Relaxed structures: Pm-3m ScPd3(110) on P63mc InN(11-20)

3 cells of ScPd3(110) on 2 of InN(11-20), with [1-10] along [0001]; the film is strained by +3.1% and +2.0% in the plane and −1.6% along its normal. The learned potential PET-MAD placed the film on the substrate, for up to three pairs of terminations. DFT then relaxed up to 6 Å on each side of the interface, with the rest of the substrate held and the rest of the film rigid, and the same atoms of each slab alone.

The interface (52 In, 52 N, 45 Pd and 15 Sc atoms), relaxed in r2SCAN+rVV10:
164
Lattice="5.723 0 0 0 12.2644 0 0 0 50.4" pbc="T T F"
N 0.712 1.997 7.631
N 3.573 4.13 7.634
N 0.712 8.13 7.631
N 3.573 10.263 7.634
In 2.737 2.245 7.88
In 5.599 3.882 7.883
In 2.737 8.377 7.88
In 5.599 10.014 7.883
In 0.01 0.993 9.383
N 3.57 1.031 9.428
N 0.709 5.1 9.429
In 2.872 5.137 9.385
In 0.01 7.125 9.383
N 3.57 7.163 9.428
N 0.709 11.232 9.429
In 2.872 11.269 9.385
N 0.695 2.032 11.184
In 2.865 2.053 11.222
In 0.003 4.077 11.223
N 3.556 4.099 11.185
N 0.695 8.164 11.184
In 2.865 8.185 11.222
In 0.003 10.209 11.223
N 3.556 10.231 11.185
In 0.011 1.022 12.964
N 3.566 1.022 12.964
N 0.705 5.11 12.964
In 2.872 5.11 12.964
In 0.011 7.154 12.964
N 3.566 7.154 12.964
N 0.705 11.242 12.964
In 2.872 11.242 12.964
N 0.705 2.044 14.734
In 2.872 2.044 14.734
In 0.011 4.088 14.734
N 3.566 4.088 14.734
N 0.705 8.176 14.734
In 2.872 8.176 14.734
In 0.011 10.22 14.734
N 3.566 10.22 14.734
In 0.011 1.022 16.504
N 3.566 1.022 16.504
N 0.705 5.11 16.504
In 2.872 5.11 16.504
In 0.011 7.154 16.504
N 3.566 7.154 16.504
N 0.705 11.242 16.504
In 2.872 11.242 16.504
N 0.705 2.044 18.274
In 2.872 2.044 18.274
In 0.011 4.088 18.274
N 3.566 4.088 18.274
N 0.705 8.176 18.274
In 2.872 8.176 18.274
In 0.011 10.22 18.274
N 3.566 10.22 18.274
In 0.011 1.022 20.045
N 3.566 1.022 20.045
N 0.705 5.11 20.045
In 2.872 5.11 20.045
In 0.011 7.154 20.045
N 3.566 7.154 20.045
N 0.705 11.242 20.045
In 2.872 11.242 20.045
N 0.705 2.044 21.815
In 2.872 2.044 21.815
In 0.011 4.088 21.815
N 3.566 4.088 21.815
N 0.705 8.176 21.815
In 2.872 8.176 21.815
In 0.011 10.22 21.815
N 3.566 10.22 21.815
In 0.011 1.022 23.585
N 3.566 1.022 23.585
N 0.705 5.11 23.585
In 2.872 5.11 23.585
In 0.011 7.154 23.585
N 3.566 7.154 23.585
N 0.705 11.242 23.585
In 2.872 11.242 23.585
In 2.851 2.045 25.302
N 0.704 2.082 25.295
N 3.574 4.065 25.334
In 2.925 8.234 25.337
In 0.01 4.115 25.352
N 0.757 8.183 25.394
In 5.686 10.221 25.414
N 3.51 10.295 25.416
N 3.832 7.124 26.94
In 5.691 1.063 26.993
In 2.899 5.18 27.024
N 3.518 1.021 27.082
N 0.721 4.985 27.181
In 0.279 7.108 27.222
In 2.651 11.229 27.196
N 0.48 11.255 27.251
In 2.913 2.339 28.676
N 0.749 1.939 28.798
In 3.505 7.856 28.877
In 5.606 3.919 28.964
N 3.319 4.46 28.995
N 3.094 10.118 29
N 1.308 7.507 29.16
In 5.069 11.289 29.205
Sc 1.781 5.783 30.278
Sc 1.567 9.307 30.294
Pd 4.459 5.684 30.52
Pd 4.287 1.24 30.619
Sc 1.263 1.311 30.705
Pd 4.456 9.351 30.793
Pd 2.97 3.357 31.8
Pd 0.136 3.526 31.776
Pd 0.15 11.483 31.847
Pd 0.17 7.416 31.949
Pd 2.963 11.527 31.885
Pd 2.984 7.459 31.972
Pd 1.584 5.396 33.209
Pd 1.553 9.511 33.216
Pd 1.497 1.351 33.283
Sc 4.367 1.352 33.321
Sc 4.404 5.41 33.307
Sc 4.415 9.507 33.413
Pd 0.094 3.383 34.599
Pd 2.958 3.385 34.605
Pd 0.122 7.45 34.646
Pd 0.093 11.561 34.62
Pd 2.942 11.557 34.628
Pd 2.953 7.456 34.668
Sc 1.532 1.332 36.007
Pd 4.393 1.332 36.007
Sc 1.532 5.42 36.007
Pd 4.393 5.42 36.007
Sc 1.532 9.508 36.007
Pd 4.393 9.508 36.007
Pd 0.101 3.376 37.387
Pd 2.962 3.376 37.387
Pd 0.101 7.464 37.387
Pd 2.962 7.464 37.387
Pd 0.101 11.552 37.387
Pd 2.962 11.552 37.387
Pd 1.53 1.334 38.74
Pd 1.53 5.422 38.74
Pd 1.53 9.51 38.74
Sc 4.394 1.333 38.768
Sc 4.394 5.421 38.768
Sc 4.394 9.509 38.768
Pd 0.104 3.378 40.088
Pd 2.96 3.378 40.09
Pd 0.104 7.466 40.088
Pd 2.96 7.466 40.09
Pd 0.104 11.554 40.088
Pd 2.96 11.554 40.09
Sc 1.537 1.334 41.532
Pd 4.394 1.334 41.462
Sc 1.537 5.422 41.532
Pd 4.394 5.423 41.462
Sc 1.537 9.51 41.532
Pd 4.394 9.511 41.462
Pd 0.124 3.378 42.751
Pd 2.94 3.376 42.754
Pd 0.124 7.466 42.751
Pd 2.94 7.464 42.754
Pd 0.124 11.554 42.751
Pd 2.94 11.552 42.754

The strained slab of Pm-3m ScPd3(110) alone (45 Pd and 15 Sc atoms), relaxed in r2SCAN+rVV10:
60
Lattice="5.723 0 0 0 12.2644 0 0 0 25.6" pbc="T T F"
Sc 1.503 1.332 6.808
Pd 4.363 1.331 6.76
Sc 1.503 5.42 6.808
Pd 4.363 5.419 6.76
Sc 1.503 9.508 6.808
Pd 4.363 9.507 6.76
Pd 0.093 3.375 7.887
Pd 2.911 3.375 7.888
Pd 0.093 7.463 7.887
Pd 2.911 7.463 7.888
Pd 0.093 11.551 7.887
Pd 2.911 11.551 7.888
Pd 1.501 1.331 9.356
Sc 4.363 1.331 9.384
Pd 1.501 5.419 9.356
Sc 4.363 5.419 9.384
Pd 1.501 9.507 9.356
Sc 4.363 9.507 9.384
Pd 0.07 3.375 10.71
Pd 2.933 3.375 10.71
Pd 0.07 7.463 10.71
Pd 2.933 7.463 10.71
Pd 0.07 11.551 10.71
Pd 2.933 11.551 10.71
Sc 1.501 1.33 12.097
Pd 4.363 1.33 12.097
Sc 1.501 5.418 12.097
Pd 4.363 5.418 12.097
Sc 1.501 9.507 12.097
Pd 4.363 9.507 12.097
Pd 0.07 3.374 13.476
Pd 2.932 3.374 13.476
Pd 0.07 7.463 13.476
Pd 2.932 7.463 13.476
Pd 0.07 11.551 13.476
Pd 2.932 11.551 13.476
Pd 1.499 1.332 14.829
Pd 1.499 5.42 14.829
Pd 1.499 9.508 14.829
Sc 4.364 1.331 14.857
Sc 4.364 5.419 14.857
Sc 4.364 9.508 14.857
Pd 0.074 3.376 16.177
Pd 2.929 3.376 16.179
Pd 0.074 7.464 16.177
Pd 2.929 7.464 16.179
Pd 0.074 11.552 16.177
Pd 2.929 11.552 16.179
Sc 1.506 1.332 17.621
Pd 4.364 1.333 17.551
Sc 1.506 5.42 17.621
Pd 4.364 5.421 17.551
Sc 1.506 9.508 17.621
Pd 4.364 9.509 17.551
Pd 0.093 3.376 18.84
Pd 2.91 3.374 18.843
Pd 0.093 7.464 18.84
Pd 2.91 7.462 18.843
Pd 0.093 11.552 18.84
Pd 2.91 11.55 18.843

The interface (52 In, 52 N, 45 Pd and 15 Sc atoms), relaxed in r2SCAN+rVV10:
164
Lattice="5.723 0 0 0 12.2644 0 0 0 50.4" pbc="T T F"
N 0.712 1.997 7.31
N 3.573 4.13 7.313
N 0.712 8.13 7.31
N 3.573 10.263 7.313
In 2.737 2.245 7.559
In 5.599 3.882 7.562
In 2.737 8.377 7.559
In 5.599 10.014 7.562
In 0.01 0.993 9.062
N 3.57 1.031 9.107
N 0.709 5.1 9.108
In 2.872 5.137 9.065
In 0.01 7.125 9.062
N 3.57 7.163 9.107
N 0.709 11.232 9.108
In 2.872 11.269 9.065
N 0.695 2.032 10.864
In 2.865 2.053 10.901
In 0.003 4.077 10.902
N 3.556 4.099 10.864
N 0.695 8.164 10.864
In 2.865 8.185 10.901
In 0.003 10.209 10.902
N 3.556 10.231 10.864
In 0.011 1.022 12.643
N 3.566 1.022 12.643
N 0.705 5.11 12.643
In 2.872 5.11 12.643
In 0.011 7.154 12.643
N 3.566 7.154 12.643
N 0.705 11.242 12.643
In 2.872 11.242 12.643
N 0.705 2.044 14.413
In 2.872 2.044 14.413
In 0.011 4.088 14.413
N 3.566 4.088 14.413
N 0.705 8.176 14.413
In 2.872 8.176 14.413
In 0.011 10.22 14.413
N 3.566 10.22 14.413
In 0.011 1.022 16.183
N 3.566 1.022 16.183
N 0.705 5.11 16.183
In 2.872 5.11 16.183
In 0.011 7.154 16.183
N 3.566 7.154 16.183
N 0.705 11.242 16.183
In 2.872 11.242 16.183
N 0.705 2.044 17.954
In 2.872 2.044 17.954
In 0.011 4.088 17.954
N 3.566 4.088 17.954
N 0.705 8.176 17.954
In 2.872 8.176 17.954
In 0.011 10.22 17.954
N 3.566 10.22 17.954
In 0.011 1.022 19.724
N 3.566 1.022 19.724
N 0.705 5.11 19.724
In 2.872 5.11 19.724
In 0.011 7.154 19.724
N 3.566 7.154 19.724
N 0.705 11.242 19.724
In 2.872 11.242 19.724
N 0.705 2.044 21.494
In 2.872 2.044 21.494
In 0.011 4.088 21.494
N 3.566 4.088 21.494
N 0.705 8.176 21.494
In 2.872 8.176 21.494
In 0.011 10.22 21.494
N 3.566 10.22 21.494
In 0.011 1.022 23.264
N 3.566 1.022 23.264
N 0.705 5.11 23.264
In 2.872 5.11 23.264
In 0.011 7.154 23.264
N 3.566 7.154 23.264
N 0.705 11.242 23.264
In 2.872 11.242 23.264
N 0.698 2.02 25.033
In 0.009 4.053 25
N 0.725 8.236 24.961
In 2.877 8.232 24.982
In 2.864 2.032 25.063
N 3.567 4.083 25.054
In 0.028 10.263 25.079
N 3.579 10.272 25.074
N 0.753 5.156 26.693
In 0.035 7.198 26.689
N 3.595 7.186 26.703
In 5.701 0.99 26.798
In 2.922 5.133 26.829
N 3.535 1.058 26.871
N 0.734 11.236 26.889
In 2.904 11.265 26.881
N 0.73 2.151 28.418
N 0.766 8.257 28.4
In 0.129 4.212 28.489
In 2.942 8.231 28.483
N 3.591 4.13 28.72
N 3.656 10.311 28.714
In 2.802 1.96 28.757
In 0.185 10.27 28.786
Pd 5.373 6.692 29.509
Pd 2.448 5.85 29.682
Pd 5.136 1.56 29.914
Sc 3.669 11.402 30.461
Sc 3.97 3.985 30.803
Pd 1.035 11.89 30.85
Pd 1.124 3.739 30.993
Pd 1.382 7.989 31.018
Sc 4.064 7.87 31.282
Pd 2.846 1.625 31.849
Pd 5.5 5.825 32.245
Pd 5.466 9.95 32.21
Pd 2.591 9.984 32.348
Pd 2.609 5.822 32.37
Pd 5.683 1.711 32.453
Pd 4.07 3.76 33.619
Pd 4.093 11.988 33.584
Sc 1.229 3.772 33.71
Sc 1.203 7.87 33.711
Sc 1.252 11.996 33.7
Pd 4.087 7.888 33.777
Pd 2.64 1.741 34.93
Pd 5.531 5.81 35.023
Pd 5.543 9.951 35.006
Pd 5.489 1.746 35.098
Pd 2.675 5.815 35.068
Pd 2.681 9.951 35.06
Pd 1.224 3.792 36.412
Sc 4.086 3.792 36.412
Pd 1.224 7.881 36.412
Sc 4.086 7.881 36.412
Pd 1.224 11.969 36.412
Sc 4.086 11.969 36.412
Pd 2.655 1.748 37.791
Pd 5.517 1.748 37.791
Pd 2.655 5.836 37.791
Pd 5.517 5.836 37.791
Pd 2.655 9.925 37.791
Pd 5.517 9.925 37.791
Sc 1.222 3.791 39.152
Pd 4.112 3.793 39.159
Sc 1.222 7.879 39.152
Pd 4.112 7.881 39.159
Sc 1.222 11.967 39.152
Pd 4.112 11.969 39.159
Pd 2.655 1.75 40.478
Pd 2.655 5.838 40.478
Pd 2.655 9.926 40.478
Pd 5.494 1.749 40.611
Pd 5.494 5.837 40.611
Pd 5.494 9.925 40.611
Pd 1.205 3.793 41.795
Pd 1.205 7.881 41.795
Pd 1.205 11.97 41.795
Sc 4.043 3.793 41.858
Sc 4.043 7.881 41.858
Sc 4.043 11.969 41.858
Pd 2.638 1.75 43.086
Pd 2.638 5.838 43.086
Pd 2.638 9.927 43.086

The strained slab of Pm-3m ScPd3(110) alone (45 Pd and 15 Sc atoms), relaxed in r2SCAN+rVV10:
60
Lattice="5.723 0 0 0 12.2644 0 0 0 26.88" pbc="T T F"
Pd 2.708 5.849 6.729
Pd 5.515 5.831 6.738
Pd 5.493 1.778 6.808
Pd 1.257 3.814 8.044
Sc 4.111 3.835 8.012
Pd 1.24 7.873 8.05
Sc 4.105 7.793 8.066
Pd 1.248 12.014 8.086
Sc 4.124 12.084 8.107
Pd 2.686 9.942 9.225
Pd 5.521 9.937 9.231
Pd 2.715 1.786 9.267
Pd 5.575 1.796 9.412
Pd 2.677 5.84 9.386
Pd 5.54 5.845 9.395
Pd 4.102 3.808 10.74
Sc 1.247 7.916 10.721
Pd 4.107 7.926 10.709
Sc 1.239 11.971 10.727
Pd 4.103 11.97 10.702
Sc 1.249 3.819 10.758
Pd 2.676 1.753 12.064
Pd 5.538 1.758 12.117
Pd 2.681 5.871 12.097
Pd 5.538 5.867 12.105
Pd 2.683 9.947 12.062
Pd 5.544 9.949 12.073
Pd 1.24 3.814 13.459
Sc 4.102 3.814 13.459
Pd 1.24 7.902 13.459
Sc 4.102 7.902 13.459
Pd 1.24 11.99 13.459
Sc 4.102 11.99 13.459
Pd 2.671 1.77 14.838
Pd 5.533 1.77 14.838
Pd 2.671 5.858 14.838
Pd 5.533 5.858 14.838
Pd 2.671 9.946 14.838
Pd 5.533 9.946 14.838
Sc 1.238 3.812 16.199
Pd 4.128 3.814 16.206
Sc 1.238 7.9 16.199
Pd 4.128 7.903 16.206
Sc 1.238 11.988 16.199
Pd 4.128 11.991 16.206
Pd 2.671 1.771 17.526
Pd 2.671 5.859 17.526
Pd 2.671 9.947 17.526
Pd 5.511 1.77 17.658
Pd 5.511 5.859 17.658
Pd 5.511 9.947 17.658
Pd 1.221 3.814 18.842
Pd 1.221 7.903 18.842
Pd 1.221 11.991 18.842
Sc 4.059 3.814 18.905
Sc 4.059 7.902 18.905
Sc 4.059 11.99 18.905
Pd 2.655 1.772 20.134
Pd 2.655 5.86 20.134
Pd 2.655 9.948 20.134

The interface (52 In, 52 N, 45 Pd and 15 Sc atoms), relaxed in r2SCAN+rVV10:
164
Lattice="5.723 0 0 0 12.2644 0 0 0 50.4" pbc="T T F"
N 0.712 1.997 7.602
N 3.573 4.13 7.605
N 0.712 8.13 7.602
N 3.573 10.263 7.605
In 2.737 2.245 7.852
In 5.599 3.882 7.855
In 2.737 8.377 7.852
In 5.599 10.014 7.855
In 0.01 0.993 9.355
N 3.57 1.031 9.4
N 0.709 5.1 9.4
In 2.872 5.137 9.357
In 0.01 7.125 9.355
N 3.57 7.163 9.4
N 0.709 11.232 9.4
In 2.872 11.269 9.357
N 0.695 2.032 11.156
In 2.865 2.053 11.194
In 0.003 4.077 11.195
N 3.556 4.099 11.157
N 0.695 8.164 11.156
In 2.865 8.185 11.194
In 0.003 10.209 11.195
N 3.556 10.231 11.157
In 0.011 1.022 12.936
N 3.566 1.022 12.936
N 0.705 5.11 12.936
In 2.872 5.11 12.936
In 0.011 7.154 12.936
N 3.566 7.154 12.936
N 0.705 11.242 12.936
In 2.872 11.242 12.936
N 0.705 2.044 14.706
In 2.872 2.044 14.706
In 0.011 4.088 14.706
N 3.566 4.088 14.706
N 0.705 8.176 14.706
In 2.872 8.176 14.706
In 0.011 10.22 14.706
N 3.566 10.22 14.706
In 0.011 1.022 16.476
N 3.566 1.022 16.476
N 0.705 5.11 16.476
In 2.872 5.11 16.476
In 0.011 7.154 16.476
N 3.566 7.154 16.476
N 0.705 11.242 16.476
In 2.872 11.242 16.476
N 0.705 2.044 18.246
In 2.872 2.044 18.246
In 0.011 4.088 18.246
N 3.566 4.088 18.246
N 0.705 8.176 18.246
In 2.872 8.176 18.246
In 0.011 10.22 18.246
N 3.566 10.22 18.246
In 0.011 1.022 20.017
N 3.566 1.022 20.017
N 0.705 5.11 20.017
In 2.872 5.11 20.017
In 0.011 7.154 20.017
N 3.566 7.154 20.017
N 0.705 11.242 20.017
In 2.872 11.242 20.017
N 0.705 2.044 21.787
In 2.872 2.044 21.787
In 0.011 4.088 21.787
N 3.566 4.088 21.787
N 0.705 8.176 21.787
In 2.872 8.176 21.787
In 0.011 10.22 21.787
N 3.566 10.22 21.787
In 0.011 1.022 23.557
N 3.566 1.022 23.557
N 0.705 5.11 23.557
In 2.872 5.11 23.557
In 0.011 7.154 23.557
N 3.566 7.154 23.557
N 0.705 11.242 23.557
In 2.872 11.242 23.557
N 0.702 2.033 25.33
In 2.861 2.071 25.281
N 0.72 8.207 25.291
In 2.88 8.205 25.307
In 0.012 10.238 25.312
N 3.574 10.248 25.337
In 0.013 4.077 25.352
N 3.56 4.108 25.365
N 3.601 1.042 27.035
In 0.037 7.118 27.02
N 3.614 7.152 27.021
N 0.71 5.096 27.118
N 0.737 11.272 27.076
In 2.896 11.276 27.12
In 0.036 1.05 27.154
In 2.871 5.15 27.152
In 2.889 2.198 28.639
N 0.726 2.302 28.741
In 0.097 10.036 28.704
N 0.829 8.046 28.754
In 2.981 8.136 28.829
N 3.625 10.181 28.8
N 3.532 4.298 29.063
In 0.038 4.374 29.056
Pd 1.31 6.735 30.466
Pd 4.345 6.658 30.592
Pd 4.445 2.164 30.72
Pd 4.254 10.721 30.727
Pd 1.361 2.197 30.769
Pd 1.615 10.686 30.752
Sc 2.99 4.47 31.127
Pd 0.147 4.483 31.825
Pd 0.055 8.643 31.977
Pd 0.077 0.271 32.126
Sc 2.948 0.404 32.103
Sc 2.935 8.574 32.092
Pd 1.567 6.459 33.213
Pd 4.413 6.464 33.305
Pd 1.581 2.492 33.371
Pd 4.416 2.514 33.364
Pd 1.527 10.573 33.423
Pd 4.38 10.575 33.41
Sc 0.103 0.44 34.734
Sc 0.115 4.502 34.711
Pd 2.971 4.503 34.684
Sc 0.105 8.48 34.678
Pd 2.961 8.512 34.74
Pd 2.971 0.397 34.752
Pd 1.531 2.43 36.089
Pd 4.393 2.43 36.089
Pd 1.531 6.518 36.089
Pd 4.393 6.518 36.089
Pd 1.531 10.606 36.089
Pd 4.393 10.606 36.089
Pd 0.101 0.386 37.468
Sc 2.962 0.386 37.468
Pd 0.101 4.474 37.468
Sc 2.962 4.474 37.468
Pd 0.101 8.562 37.468
Sc 2.962 8.562 37.468
Pd 1.529 2.43 38.842
Pd 4.4 2.431 38.841
Pd 1.529 6.519 38.842
Pd 4.4 6.519 38.841
Pd 1.529 10.607 38.842
Pd 4.4 10.607 38.841
Sc 0.101 0.385 40.189
Pd 2.962 0.387 40.2
Sc 0.101 4.473 40.189
Pd 2.962 4.475 40.2
Sc 0.101 8.561 40.189
Pd 2.962 8.563 40.2
Pd 1.551 2.432 41.669
Pd 4.375 2.43 41.667
Pd 1.551 6.521 41.669
Pd 4.375 6.519 41.667
Pd 1.551 10.609 41.669
Pd 4.375 10.607 41.667
Pd 0.103 0.388 42.808
Sc 2.967 0.391 42.75
Pd 0.103 4.476 42.808
Sc 2.967 4.479 42.75
Pd 0.103 8.564 42.808
Sc 2.967 8.567 42.75

The strained slab of Pm-3m ScPd3(110) alone (45 Pd and 15 Sc atoms), relaxed in r2SCAN+rVV10:
60
Lattice="5.723 0 0 0 12.2644 0 0 0 25.6" pbc="T T F"
Pd 1.579 2.446 6.766
Pd 4.377 2.446 6.766
Pd 1.578 6.535 6.765
Pd 4.376 6.534 6.766
Pd 1.578 10.623 6.765
Pd 4.376 10.623 6.765
Pd 0.116 0.402 8.036
Sc 2.979 0.401 7.993
Pd 0.117 4.49 8.035
Sc 2.978 4.49 7.993
Pd 0.116 8.579 8.035
Sc 2.978 8.579 7.993
Pd 1.549 2.447 9.412
Pd 4.408 2.447 9.412
Pd 1.549 6.535 9.412
Pd 4.409 6.535 9.412
Pd 1.549 10.623 9.412
Pd 4.409 10.623 9.412
Sc 0.117 0.402 10.739
Sc 0.116 4.49 10.739
Sc 0.117 8.578 10.74
Pd 2.978 0.403 10.769
Pd 2.978 4.491 10.769
Pd 2.978 8.579 10.769
Pd 1.547 2.447 12.125
Pd 4.409 2.447 12.125
Pd 1.547 6.535 12.125
Pd 4.409 6.535 12.125
Pd 1.547 10.623 12.125
Pd 4.409 10.623 12.125
Pd 0.117 0.403 13.505
Sc 2.978 0.403 13.505
Pd 0.117 4.491 13.505
Sc 2.978 4.491 13.505
Pd 0.117 8.579 13.505
Sc 2.978 8.579 13.505
Pd 1.546 2.447 14.878
Pd 4.416 2.448 14.878
Pd 1.546 6.536 14.878
Pd 4.416 6.536 14.878
Pd 1.546 10.624 14.878
Pd 4.416 10.624 14.878
Sc 0.117 0.402 16.225
Pd 2.978 0.404 16.236
Sc 0.117 4.49 16.225
Pd 2.978 4.492 16.236
Sc 0.117 8.578 16.225
Pd 2.978 8.58 16.236
Pd 1.567 2.449 17.706
Pd 4.391 2.447 17.704
Pd 1.567 6.537 17.706
Pd 4.391 6.536 17.704
Pd 1.567 10.626 17.706
Pd 4.391 10.624 17.704
Pd 0.119 0.405 18.845
Sc 2.983 0.408 18.787
Pd 0.119 4.493 18.845
Sc 2.983 4.496 18.787
Pd 0.119 8.581 18.845
Sc 2.983 8.584 18.787
